Relaxed structures from a DFT study of the hcp Ru(0001) / fluorite PtAl2(110) junction

They can include metastable forms and reference structures, such as a clean host or a free molecule. Learned potentials proposed many of the starting structures, and made any amorphous part.

The stack (Al42Pt21Ru75), relaxed in r2SCAN under constraints:
138
Lattice="7.1939 0 0 2.4832 13.4582 0 0 0 33" pbc="T T F"
Ru 4.108 0.596 6.5
Ru 6.671 1.494 6.5
Ru 2.041 2.391 6.5
Ru 4.604 3.288 6.5
Ru 7.168 4.185 6.5
Ru 2.537 5.083 6.5
Ru 5.101 5.98 6.5
Ru 7.664 6.877 6.5
Ru 3.034 7.774 6.5
Ru 5.597 8.671 6.5
Ru 8.161 9.569 6.5
Ru 3.531 10.466 6.5
Ru 6.094 11.363 6.5
Ru 8.658 12.26 6.5
Ru 4.027 13.157 6.5
Ru 7.193 0.002 8.62
Ru 2.563 0.899 8.62
Ru 5.126 1.796 8.62
Ru 7.69 2.693 8.62
Ru 3.06 3.591 8.62
Ru 5.623 4.488 8.62
Ru 8.187 5.385 8.62
Ru 3.556 6.282 8.62
Ru 6.12 7.179 8.62
Ru 8.683 8.077 8.62
Ru 4.053 8.974 8.62
Ru 6.616 9.871 8.62
Ru 9.18 10.768 8.62
Ru 4.549 11.665 8.62
Ru 7.113 12.563 8.62
Ru 4.109 0.601 10.739
Ru 6.664 1.493 10.736
Ru 2.041 2.395 10.742
Ru 4.595 3.288 10.745
Ru 7.164 4.194 10.744
Ru 2.527 5.08 10.737
Ru 5.104 5.978 10.746
Ru 3.033 7.779 10.74
Ru 5.604 8.672 10.741
Ru 8.17 9.564 10.746
Ru 3.536 10.475 10.748
Ru 6.097 11.365 10.738
Ru 8.668 12.264 10.746
Ru 4.026 13.153 10.744
Ru 7.661 6.88 10.755
Ru 7.675 2.69 12.84
Ru 3.538 6.277 12.835
Ru 4.059 8.98 12.846
Ru 6.633 9.873 12.85
Ru 7.128 12.569 12.837
Ru 0.008 0.008 12.874
Ru 2.562 0.902 12.855
Ru 5.115 1.791 12.869
Ru 3.031 3.591 12.876
Ru 5.612 4.48 12.865
Ru 8.171 5.393 12.889
Ru 6.117 7.182 12.876
Ru 1.503 8.069 12.878
Ru 2.005 10.772 12.881
Ru 4.561 11.674 12.878
Ru 4.093 0.571 14.936
Ru 6.655 1.517 14.938
Ru 1.994 2.366 14.942
Ru 7.15 4.174 14.93
Ru 2.519 5.099 14.927
Ru 5.046 5.957 14.939
Ru 5.606 8.702 14.919
Ru 6.156 11.378 14.942
Ru 8.679 12.273 14.923
Ru 4.559 3.272 14.97
Ru 7.644 6.884 15.015
Ru 3.121 7.773 14.951
Ru 8.184 9.576 14.957
Ru 3.57 10.461 14.952
Ru 4.044 13.184 14.966
Al 5.443 4.467 17.029
Al 5.839 7.159 16.98
Al 1.683 8.096 16.974
Al 2.113 10.771 17.028
Al 0.058 0.139 17.126
Al 5.031 1.736 17.11
Al 2.842 3.524 17.096
Al 8.014 5.38 17.111
Al 6.758 9.937 17.092
Al 4.763 11.756 17.086
Pt 2.553 0.893 17.299
Pt 7.455 2.778 17.309
Pt 7.333 12.518 17.303
Pt 3.275 6.125 17.372
Pt 4.322 9.16 17.369
Pt 6.255 5.918 19.194
Pt 8.492 9.34 19.188
Pt 3.815 2.554 19.32
Pt 3.764 12.717 19.313
Al 1.348 1.847 19.403
Al 6.237 3.349 19.44
Al 1.512 6.789 19.402
Al 6.046 8.487 19.388
Al 8.536 11.918 19.431
Al 6.244 13.443 19.41
Al 3.851 5.056 19.527
Al 3.71 10.212 19.519
Al 7.369 5.143 21.426
Al 5.028 6.764 21.437
Al 2.541 8.506 21.437
Al 7.39 10.124 21.424
Al 0.144 0.043 21.465
Al 4.952 1.763 21.47
Pt 7.376 2.585 21.517
Al 2.595 3.406 21.46
Pt 2.593 5.96 21.496
Pt 4.973 9.312 21.494
Al 4.978 11.868 21.453
Pt 7.396 12.677 21.517
Al 3.744 0.046 23.573
Al 1.343 1.76 23.573
Pt 3.753 2.585 23.573
Al 6.163 3.411 23.573
Al 3.762 5.124 23.573
Pt 6.172 5.95 23.573
Al 1.389 6.775 23.573
Al 6.182 8.489 23.573
Pt 8.592 9.314 23.573
Al 3.808 10.14 23.573
Al 8.601 11.854 23.573
Pt 3.817 12.679 23.573
Al 0.147 0.046 25.681
Al 4.94 1.76 25.681
Pt 7.35 2.585 25.681
Al 2.566 3.411 25.681
Al 7.359 5.124 25.681
Pt 2.575 5.95 25.681
Al 4.986 6.775 25.681
Al 2.585 8.489 25.681
Pt 4.995 9.314 25.681
Al 7.405 10.14 25.681
Al 5.004 11.854 25.681
Pt 7.414 12.679 25.681

The stack (Al42Pt21Ru75), relaxed in r2SCAN under constraints:
138
Lattice="7.1939 0 0 2.4832 13.4582 0 0 0 33" pbc="T T F"
Ru 4.108 0.596 6.5
Ru 6.671 1.494 6.5
Ru 2.041 2.391 6.5
Ru 4.604 3.288 6.5
Ru 7.168 4.185 6.5
Ru 2.537 5.083 6.5
Ru 5.101 5.98 6.5
Ru 7.664 6.877 6.5
Ru 3.034 7.774 6.5
Ru 5.597 8.671 6.5
Ru 8.161 9.569 6.5
Ru 3.531 10.466 6.5
Ru 6.094 11.363 6.5
Ru 8.658 12.26 6.5
Ru 4.027 13.157 6.5
Ru 7.193 0.002 8.62
Ru 2.563 0.899 8.62
Ru 5.126 1.796 8.62
Ru 7.69 2.693 8.62
Ru 3.06 3.591 8.62
Ru 5.623 4.488 8.62
Ru 8.187 5.385 8.62
Ru 3.556 6.282 8.62
Ru 6.12 7.179 8.62
Ru 8.683 8.077 8.62
Ru 4.053 8.974 8.62
Ru 6.616 9.871 8.62
Ru 9.18 10.768 8.62
Ru 4.549 11.665 8.62
Ru 7.113 12.563 8.62
Ru 4.111 0.602 10.746
Ru 6.677 1.495 10.74
Ru 2.049 2.392 10.741
Ru 4.609 3.288 10.744
Ru 7.168 4.195 10.745
Ru 2.536 5.084 10.736
Ru 5.104 5.98 10.749
Ru 7.656 6.872 10.741
Ru 3.034 7.78 10.737
Ru 5.585 8.675 10.735
Ru 8.162 9.571 10.742
Ru 6.091 11.367 10.741
Ru 8.662 12.257 10.745
Ru 4.031 13.152 10.75
Ru 3.525 10.469 10.753
Ru 0.51 2.702 12.828
Ru 3.55 6.287 12.841
Ru 8.679 8.072 12.839
Ru 6.599 9.872 12.849
Ru 7.115 12.568 12.848
Ru 0.004 0.001 12.86
Ru 2.58 0.903 12.875
Ru 5.141 1.802 12.866
Ru 3.071 3.597 12.858
Ru 5.63 4.484 12.888
Ru 8.183 5.384 12.875
Ru 6.106 7.182 12.87
Ru 4.027 8.973 12.883
Ru 9.167 10.771 12.882
Ru 4.556 11.65 12.88
Ru 4.145 0.583 14.946
Ru 2.057 2.398 14.924
Ru 2.557 5.096 14.943
Ru 5.089 5.993 14.936
Ru 7.646 6.897 14.933
Ru 2.99 7.755 14.949
Ru 5.559 8.694 14.913
Ru 8.106 9.516 14.928
Ru 6.162 11.367 14.948
Ru 8.647 12.277 14.938
Ru 4.039 13.156 14.945
Ru 6.725 1.527 14.952
Ru 4.611 3.287 14.978
Ru 7.182 4.175 14.962
Ru 3.481 10.455 15.007
Al 2.65 0.866 16.982
Al 4.609 11.683 16.958
Al 0.099 0.082 17.052
Al 5.294 1.827 17.059
Al 3.098 3.655 17.106
Al 5.651 4.506 17.054
Al 1.068 5.435 17.082
Al 5.995 7.284 17.094
Al 8.787 10.659 17.06
Al 3.771 8.932 17.165
Pt 0.676 2.725 17.309
Pt 3.603 6.246 17.291
Pt 8.465 8.026 17.288
Pt 6.192 9.839 17.36
Pt 7.336 12.73 17.388
Pt 4.549 3.017 19.232
Pt 4.503 13.036 19.169
Pt 7.099 6.311 19.261
Pt 2.378 9.662 19.347
Al 2.078 2.173 19.389
Al 7 3.769 19.429
Al 4.669 5.557 19.448
Al 2.39 7.091 19.384
Al 4.774 10.479 19.413
Al 9.264 12.175 19.392
Al 4.433 0.487 19.509
Al 7.135 8.872 19.454
Al 0.959 0.398 21.411
Al 5.756 2.162 21.422
Al 3.409 3.773 21.433
Al 1.034 5.507 21.442
Al 5.894 7.148 21.435
Al 5.786 12.239 21.421
Pt 0.991 2.956 21.501
Pt 3.457 6.321 21.511
Al 3.483 8.87 21.478
Pt 5.9 9.7 21.498
Al 8.317 10.52 21.454
Pt 8.217 13.073 21.48
Al 4.595 0.419 23.564
Al 2.194 2.133 23.564
Pt 4.604 2.958 23.564
Al 7.014 3.784 23.564
Al 4.613 5.497 23.564
Pt 7.023 6.323 23.564
Al 2.239 7.148 23.564
Al 7.033 8.862 23.564
Pt 2.249 9.687 23.564
Al 4.659 10.513 23.564
Al 2.258 12.226 23.564
Pt 4.668 13.052 23.564
Al 0.998 0.419 25.672
Al 5.791 2.133 25.672
Pt 1.007 2.958 25.672
Al 3.417 3.784 25.672
Al 1.016 5.497 25.672
Pt 3.426 6.323 25.672
Al 5.836 7.148 25.672
Al 3.436 8.862 25.672
Pt 5.846 9.687 25.672
Al 8.256 10.513 25.672
Al 5.855 12.226 25.672
Pt 8.265 13.052 25.672

The stack (Al42Pt21Ru75), relaxed in r2SCAN under constraints:
138
Lattice="7.1939 0 0 2.4832 13.4582 0 0 0 33" pbc="T T F"
Ru 4.108 0.596 6.5
Ru 6.671 1.494 6.5
Ru 2.041 2.391 6.5
Ru 4.604 3.288 6.5
Ru 7.168 4.185 6.5
Ru 2.537 5.083 6.5
Ru 5.101 5.98 6.5
Ru 7.664 6.877 6.5
Ru 3.034 7.774 6.5
Ru 5.597 8.671 6.5
Ru 8.161 9.569 6.5
Ru 3.531 10.466 6.5
Ru 6.094 11.363 6.5
Ru 8.658 12.26 6.5
Ru 4.027 13.157 6.5
Ru 7.193 0.002 8.62
Ru 2.563 0.899 8.62
Ru 5.126 1.796 8.62
Ru 7.69 2.693 8.62
Ru 3.06 3.591 8.62
Ru 5.623 4.488 8.62
Ru 8.187 5.385 8.62
Ru 3.556 6.282 8.62
Ru 6.12 7.179 8.62
Ru 8.683 8.077 8.62
Ru 4.053 8.974 8.62
Ru 6.616 9.871 8.62
Ru 9.18 10.768 8.62
Ru 4.549 11.665 8.62
Ru 7.113 12.563 8.62
Ru 4.114 0.601 10.739
Ru 6.67 1.493 10.744
Ru 2.038 2.398 10.744
Ru 4.599 3.286 10.736
Ru 7.169 4.185 10.747
Ru 2.528 5.082 10.747
Ru 5.097 5.989 10.744
Ru 7.656 6.874 10.735
Ru 3.041 7.772 10.743
Ru 8.158 9.572 10.736
Ru 3.542 10.469 10.744
Ru 6.101 11.355 10.747
Ru 8.663 12.264 10.743
Ru 4.027 13.157 10.737
Ru 5.598 8.676 10.757
Ru 2.564 0.899 12.834
Ru 5.608 4.479 12.826
Ru 8.667 8.076 12.821
Ru 0.008 0.001 12.87
Ru 5.116 1.797 12.873
Ru 7.681 2.696 12.879
Ru 3.052 3.591 12.871
Ru 8.166 5.386 12.876
Ru 3.549 6.275 12.869
Ru 6.11 7.185 12.89
Ru 4.061 8.975 12.878
Ru 6.632 9.875 12.89
Ru 1.999 10.768 12.852
Ru 4.575 11.669 12.866
Ru 7.124 12.571 12.854
Ru 4.095 0.578 14.937
Ru 2.041 2.377 14.93
Ru 4.601 3.303 14.936
Ru 5.095 5.961 14.941
Ru 7.661 6.907 14.927
Ru 2.985 7.772 14.928
Ru 8.243 9.555 14.947
Ru 3.556 10.5 14.901
Ru 8.673 12.238 14.92
Ru 4.057 13.177 14.939
Ru 6.658 1.488 14.974
Ru 7.119 4.182 14.964
Ru 2.502 5.06 14.982
Ru 5.601 8.7 15.013
Ru 6.136 11.399 14.978
Al 7.627 2.677 17.049
Al 3.449 6.285 16.981
Al 3.909 8.951 16.959
Al 5.051 1.772 17.093
Al 3.01 3.566 17.113
Al 8.025 5.373 17.058
Al 6.013 7.178 17.059
Al 6.938 9.987 17.063
Al 2.552 13.412 17.074
Al 4.76 11.802 17.157
Pt 2.506 0.972 17.296
Pt 5.441 4.474 17.317
Pt 2.347 10.841 17.341
Pt 7.28 12.6 17.283
Pt 8.486 7.915 17.376
Pt 1.527 4.174 19.244
Pt 4.033 7.603 19.167
Pt 6.18 0.879 19.277
Pt 6.16 10.989 19.344
Al 3.705 0.119 19.389
Al 6.278 3.418 19.446
Al 4.007 5.019 19.401
Al 6.457 8.491 19.414
Al 3.764 10.177 19.399
Al 1.419 1.635 19.454
Al 1.627 6.706 19.516
Al 8.614 11.786 19.466
Al 0.191 0.039 21.448
Al 2.668 3.422 21.442
Al 7.514 5.034 21.433
Al 5.107 6.796 21.414
Al 2.766 8.408 21.425
Pt 2.622 0.871 21.517
Al 5.042 1.689 21.456
Pt 5.088 4.237 21.508
Pt 7.527 7.581 21.485
Al 7.434 10.138 21.457
Pt 2.658 10.946 21.5
Al 5.074 11.782 21.481
Al 3.834 0.04 23.571
Pt 6.245 0.865 23.571
Al 1.461 1.691 23.571
Al 6.254 3.404 23.571
Pt 1.47 4.23 23.571
Al 3.88 5.055 23.571
Al 1.479 6.769 23.571
Pt 3.889 7.594 23.571
Al 6.299 8.42 23.571
Al 3.898 10.133 23.571
Pt 6.308 10.959 23.571
Al 8.718 11.784 23.571
Al 0.238 0.04 25.679
Pt 2.648 0.865 25.679
Al 5.058 1.691 25.679
Al 2.657 3.404 25.679
Pt 5.067 4.23 25.679
Al 7.477 5.055 25.679
Al 5.076 6.769 25.679
Pt 7.486 7.594 25.679
Al 2.702 8.42 25.679
Al 7.495 10.133 25.679
Pt 2.711 10.959 25.679
Al 5.121 11.784 25.679

The stack (Al42Pt21Ru75), relaxed in r2SCAN under constraints:
138
Lattice="7.1939 0 0 2.4832 13.4582 0 0 0 33" pbc="T T F"
Ru 4.108 0.596 6.5
Ru 6.671 1.494 6.5
Ru 2.041 2.391 6.5
Ru 4.604 3.288 6.5
Ru 7.168 4.185 6.5
Ru 2.537 5.083 6.5
Ru 5.101 5.98 6.5
Ru 7.664 6.877 6.5
Ru 3.034 7.774 6.5
Ru 5.597 8.671 6.5
Ru 8.161 9.569 6.5
Ru 3.531 10.466 6.5
Ru 6.094 11.363 6.5
Ru 8.658 12.26 6.5
Ru 4.027 13.157 6.5
Ru 7.193 0.002 8.62
Ru 2.563 0.899 8.62
Ru 5.126 1.796 8.62
Ru 7.69 2.693 8.62
Ru 3.06 3.591 8.62
Ru 5.623 4.488 8.62
Ru 8.187 5.385 8.62
Ru 3.556 6.282 8.62
Ru 6.12 7.179 8.62
Ru 8.683 8.077 8.62
Ru 4.053 8.974 8.62
Ru 6.616 9.871 8.62
Ru 9.18 10.768 8.62
Ru 4.549 11.665 8.62
Ru 7.113 12.563 8.62
Ru 4.108 0.594 10.729
Ru 6.671 1.497 10.728
Ru 2.05 2.396 10.735
Ru 4.612 3.288 10.743
Ru 2.545 5.089 10.749
Ru 8.155 9.562 10.749
Ru 3.528 10.464 10.743
Ru 6.087 11.352 10.734
Ru 8.658 12.257 10.737
Ru 4.017 13.151 10.733
Ru 7.176 4.194 10.754
Ru 5.11 5.985 10.759
Ru 7.669 6.885 10.758
Ru 3.036 7.774 10.762
Ru 5.594 8.667 10.758
Ru 2.56 0.885 12.826
Ru 0.52 2.693 12.844
Ru 3.078 3.59 12.846
Ru 7.1 12.549 12.819
Ru 9.66 13.456 12.843
Ru 5.12 1.779 12.854
Ru 5.633 4.486 12.862
Ru 1.012 5.403 12.881
Ru 3.573 6.279 12.896
Ru 6.134 7.184 12.898
Ru 1.494 8.083 12.89
Ru 4.047 8.975 12.884
Ru 6.6 9.861 12.879
Ru 9.162 10.769 12.867
Ru 4.532 11.665 12.86
Ru 4.068 0.567 14.909
Ru 6.666 1.547 14.891
Ru 2.074 2.365 14.901
Ru 7.192 4.152 14.93
Ru 2.557 5.044 14.929
Ru 3.505 10.507 14.921
Ru 6.075 11.402 14.93
Ru 8.624 12.297 14.938
Ru 3.978 13.204 14.911
Ru 4.631 3.25 14.952
Ru 5.151 5.968 15.003
Ru 7.699 6.862 14.987
Ru 3.056 7.763 15.028
Ru 5.565 8.651 14.982
Ru 8.12 9.587 14.998
Al 6.664 0.307 17.126
Al 1.619 3.586 17.132
Al 4.243 4.537 17.099
Al 6.781 5.58 17.115
Al 1.597 8.394 17.126
Al 6.522 9.965 17.088
Al 9.067 10.994 17.063
Al 4.512 11.958 17.112
Al 4.242 1.747 17.163
Al 4.487 7.145 17.161
Pt 1.851 1.043 17.297
Pt 6.372 2.982 17.291
Pt 4.052 9.501 17.349
Pt 6.964 12.567 17.297
Pt 2.062 6.055 17.357
Al 3.176 0.097 19.323
Al 0.495 1.999 19.31
Pt 2.994 2.72 19.29
Pt 5.445 6.07 19.286
Pt 7.879 9.494 19.269
Pt 3.16 12.842 19.294
Al 7.878 6.921 19.383
Al 5.446 8.644 19.376
Al 5.39 3.54 19.506
Al 3.011 5.26 19.502
Al 3.124 10.304 19.497
Al 7.959 12.024 19.504
Al 6.668 0.193 21.448
Al 4.191 1.906 21.447
Al 1.86 8.656 21.449
Pt 6.636 2.722 21.51
Al 1.848 3.548 21.454
Al 6.631 5.283 21.453
Pt 1.839 6.117 21.516
Al 4.28 6.908 21.456
Pt 4.303 9.448 21.513
Al 6.706 10.275 21.451
Al 4.302 12.013 21.456
Pt 6.709 12.832 21.513
Al 3.032 0.194 23.577
Al 0.631 1.907 23.577
Pt 3.041 2.733 23.577
Al 5.451 3.558 23.577
Al 3.051 5.272 23.577
Pt 5.461 6.097 23.577
Al 7.871 6.923 23.577
Al 5.47 8.636 23.577
Pt 7.88 9.462 23.577
Al 3.096 10.287 23.577
Al 7.889 12.001 23.577
Pt 3.105 12.826 23.577
Al 6.629 0.194 25.685
Al 4.228 1.907 25.685
Pt 6.638 2.733 25.685
Al 1.854 3.558 25.685
Al 6.648 5.272 25.685
Pt 1.864 6.097 25.685
Al 4.274 6.923 25.685
Al 1.873 8.636 25.685
Pt 4.283 9.462 25.685
Al 6.693 10.287 25.685
Al 4.292 12.001 25.685
Pt 6.702 12.826 25.685

The stack (Al42Pt21Ru75), relaxed in r2SCAN under constraints:
138
Lattice="7.1939 0 0 2.4832 13.4582 0 0 0 33" pbc="T T F"
Ru 4.108 0.596 6.5
Ru 6.671 1.494 6.5
Ru 2.041 2.391 6.5
Ru 4.604 3.288 6.5
Ru 7.168 4.185 6.5
Ru 2.537 5.083 6.5
Ru 5.101 5.98 6.5
Ru 7.664 6.877 6.5
Ru 3.034 7.774 6.5
Ru 5.597 8.671 6.5
Ru 8.161 9.569 6.5
Ru 3.531 10.466 6.5
Ru 6.094 11.363 6.5
Ru 8.658 12.26 6.5
Ru 4.027 13.157 6.5
Ru 7.193 0.002 8.62
Ru 2.563 0.899 8.62
Ru 5.126 1.796 8.62
Ru 7.69 2.693 8.62
Ru 3.06 3.591 8.62
Ru 5.623 4.488 8.62
Ru 8.187 5.385 8.62
Ru 3.556 6.282 8.62
Ru 6.12 7.179 8.62
Ru 8.683 8.077 8.62
Ru 4.053 8.974 8.62
Ru 6.616 9.871 8.62
Ru 9.18 10.768 8.62
Ru 4.549 11.665 8.62
Ru 7.113 12.563 8.62
Ru 4.114 0.594 10.747
Ru 6.675 1.491 10.743
Ru 2.049 2.395 10.747
Ru 4.607 3.286 10.745
Ru 7.174 4.183 10.745
Ru 2.539 5.08 10.742
Ru 5.105 5.982 10.744
Ru 7.659 6.874 10.74
Ru 3.029 7.772 10.743
Ru 5.594 8.672 10.741
Ru 8.155 9.572 10.742
Ru 3.524 10.466 10.741
Ru 6.092 11.365 10.746
Ru 8.657 12.264 10.748
Ru 4.026 13.161 10.744
Ru 0 -0.001 12.873
Ru 2.579 0.91 12.855
Ru 5.142 1.798 12.868
Ru 0.519 2.688 12.857
Ru 3.073 3.599 12.868
Ru 5.636 4.494 12.86
Ru 0.997 5.387 12.861
Ru 3.559 6.281 12.855
Ru 6.109 7.184 12.868
Ru 8.659 8.078 12.85
Ru 4.04 8.966 12.851
Ru 6.597 9.866 12.864
Ru 9.164 10.764 12.858
Ru 4.53 11.666 12.85
Ru 7.119 12.552 12.876
Ru 4.129 0.589 14.928
Ru 6.682 1.512 14.939
Ru 4.651 3.311 14.947
Ru 7.189 4.162 14.94
Ru 2.556 5.107 14.943
Ru 7.653 6.859 14.928
Ru 2.977 7.753 14.943
Ru 3.521 10.438 14.918
Ru 6.023 11.358 14.949
Ru 4.08 13.182 14.946
Ru 2.089 2.401 14.979
Ru 5.092 5.956 14.971
Ru 5.559 8.672 14.961
Ru 8.137 9.564 14.964
Ru 8.677 12.247 15.018
Al 7.444 11.037 16.997
Al 3.311 11.981 17
Al 5.84 0.293 17.127
Al 1.217 1.22 17.056
Al 3.818 2.154 17.115
Al 1.629 3.944 17.128
Al 6.595 5.536 17.145
Al 4.361 7.38 17.107
Al 7.01 8.362 17.051
Al 2.365 9.199 17.106
Pt 6.399 2.908 17.321
Pt 4.107 4.788 17.304
Pt 1.802 6.627 17.311
Pt 4.799 9.973 17.371
Pt 5.862 13.012 17.368
Pt 7.85 9.799 19.202
Pt 2.871 13.224 19.206
Pt 2.841 3.122 19.329
Pt 5.374 6.427 19.327
Al 5.307 3.84 19.412
Al 2.895 5.694 19.415
Al 7.796 7.224 19.444
Al 3.096 10.654 19.399
Al 7.626 12.348 19.418
Al 2.801 0.617 19.531
Al 7.61 2.333 19.455
Al 5.431 8.934 19.525
Al 6.473 0.537 21.439
Al 1.751 9.015 21.437
Al 6.601 10.631 21.445
Al 4.104 12.377 21.445
Al 4.057 2.273 21.469
Pt 6.47 3.094 21.528
Al 1.703 3.919 21.479
Al 6.51 5.637 21.475
Pt 1.743 6.461 21.527
Al 4.161 7.272 21.461
Pt 4.168 9.829 21.504
Pt 6.538 13.177 21.506
Al 2.891 0.556 23.582
Al 0.49 2.27 23.582
Pt 2.9 3.095 23.582
Al 5.31 3.921 23.582
Al 2.909 5.634 23.582
Pt 5.319 6.46 23.582
Al 7.729 7.285 23.582
Al 5.328 8.999 23.582
Pt 7.738 9.824 23.582
Al 2.955 10.65 23.582
Al 7.748 12.363 23.582
Pt 2.964 13.189 23.582
Al 6.488 0.556 25.69
Al 4.087 2.27 25.69
Pt 6.497 3.095 25.69
Al 1.713 3.921 25.69
Al 6.506 5.634 25.69
Pt 1.722 6.46 25.69
Al 4.132 7.285 25.69
Al 1.731 8.999 25.69
Pt 4.141 9.824 25.69
Al 6.551 10.65 25.69
Al 4.151 12.363 25.69
Pt 6.561 13.189 25.69

The stack (Al44Pt22Ru75), relaxed in r2SCAN under constraints:
141
Lattice="7.1939 0 0 2.4832 13.4582 0 0 0 33" pbc="T T F"
Ru 4.108 0.596 6.5
Ru 6.671 1.494 6.5
Ru 2.041 2.391 6.5
Ru 4.604 3.288 6.5
Ru 7.168 4.185 6.5
Ru 2.537 5.083 6.5
Ru 5.101 5.98 6.5
Ru 7.664 6.877 6.5
Ru 3.034 7.774 6.5
Ru 5.597 8.671 6.5
Ru 8.161 9.569 6.5
Ru 3.531 10.466 6.5
Ru 6.094 11.363 6.5
Ru 8.658 12.26 6.5
Ru 4.027 13.157 6.5
Ru 7.193 0.002 8.62
Ru 2.563 0.899 8.62
Ru 5.126 1.796 8.62
Ru 7.69 2.693 8.62
Ru 3.06 3.591 8.62
Ru 5.623 4.488 8.62
Ru 8.187 5.385 8.62
Ru 3.556 6.282 8.62
Ru 6.12 7.179 8.62
Ru 8.683 8.077 8.62
Ru 4.053 8.974 8.62
Ru 6.616 9.871 8.62
Ru 9.18 10.768 8.62
Ru 4.549 11.665 8.62
Ru 7.113 12.563 8.62
Ru 6.674 1.495 10.741
Ru 2.051 2.394 10.74
Ru 4.609 3.289 10.741
Ru 7.169 4.195 10.745
Ru 2.536 5.083 10.735
Ru 5.107 5.978 10.746
Ru 7.654 6.872 10.737
Ru 3.034 7.781 10.733
Ru 5.589 8.674 10.738
Ru 8.159 9.578 10.739
Ru 3.527 10.468 10.742
Ru 6.097 11.371 10.744
Ru 4.031 13.16 10.74
Ru 4.116 0.597 10.752
Ru 8.658 12.259 10.75
Ru 0.509 2.701 12.832
Ru 3.552 6.288 12.829
Ru 8.671 8.068 12.823
Ru 4.548 11.661 12.841
Ru 0.005 0.007 12.86
Ru 2.586 0.91 12.87
Ru 5.145 1.804 12.867
Ru 3.075 3.597 12.853
Ru 5.632 4.484 12.882
Ru 8.184 5.385 12.875
Ru 6.107 7.177 12.864
Ru 4.032 8.97 12.855
Ru 6.607 9.869 12.853
Ru 9.177 10.773 12.879
Ru 7.129 12.568 12.883
Ru 2.053 2.42 14.919
Ru 2.566 5.108 14.931
Ru 5.079 5.982 14.939
Ru 7.655 6.893 14.922
Ru 2.98 7.74 14.926
Ru 8.147 9.533 14.924
Ru 6.087 11.366 14.945
Ru 4.04 13.175 14.924
Ru 4.143 0.619 15.002
Ru 6.716 1.535 14.957
Ru 4.603 3.296 14.978
Ru 7.192 4.178 14.959
Ru 5.548 8.662 14.951
Ru 3.514 10.441 14.978
Ru 8.694 12.262 15.005
Al 4.502 11.675 16.931
Al 0.088 0.082 17.01
Al 2.598 0.937 16.97
Al 5.645 4.518 17.034
Al 5.952 7.201 17.029
Al 6.503 9.845 16.963
Al 9.091 10.653 17.025
Al 7.144 12.538 16.958
Al 5.285 1.862 17.051
Al 3.101 3.657 17.131
Al 1.036 5.427 17.083
Al 3.814 8.843 17.052
Pt 0.693 2.787 17.308
Pt 3.489 6.17 17.327
Pt 8.355 8.059 17.305
Pt 6.985 11.245 19.106
Pt 6.911 6.209 19.245
Pt 4.465 13.036 19.16
Pt 6.75 1.13 19.278
Pt 4.51 2.887 19.282
Pt 4.629 7.927 19.297
Al 2.089 2.17 19.42
Al 2.154 6.907 19.41
Pt 2.254 9.552 19.417
Al 4.315 0.386 19.505
Al 6.957 3.774 19.462
Al 4.469 5.318 19.493
Al 7.091 8.695 19.524
Al 4.552 10.497 19.478
Al 9.398 12.04 19.536
Al 0.913 0.314 21.529
Al 5.645 2.084 21.548
Pt 0.886 2.854 21.514
Al 3.3 3.686 21.495
Al 8.116 5.409 21.484
Pt 3.338 6.234 21.535
Pt 5.785 9.602 21.494
Al 8.205 10.408 21.547
Al 5.702 12.158 21.511
Pt 8.127 12.971 21.497
Al 5.778 7.026 21.553
Al 3.343 8.776 21.579
Al 4.494 0.326 23.609
Al 2.093 2.04 23.609
Pt 4.503 2.865 23.609
Al 6.913 3.691 23.609
Al 4.512 5.404 23.609
Pt 6.922 6.23 23.609
Al 2.138 7.055 23.609
Al 6.931 8.769 23.609
Pt 2.147 9.594 23.609
Al 4.557 10.42 23.609
Al 9.351 12.134 23.609
Pt 4.567 12.959 23.609
Al 0.897 0.326 25.717
Al 5.69 2.04 25.717
Pt 0.906 2.865 25.717
Al 3.316 3.691 25.717
Al 8.109 5.404 25.717
Pt 3.325 6.23 25.717
Al 5.735 7.055 25.717
Al 3.334 8.769 25.717
Pt 5.744 9.594 25.717
Al 8.154 10.42 25.717
Al 5.754 12.134 25.717
Pt 8.164 12.959 25.717
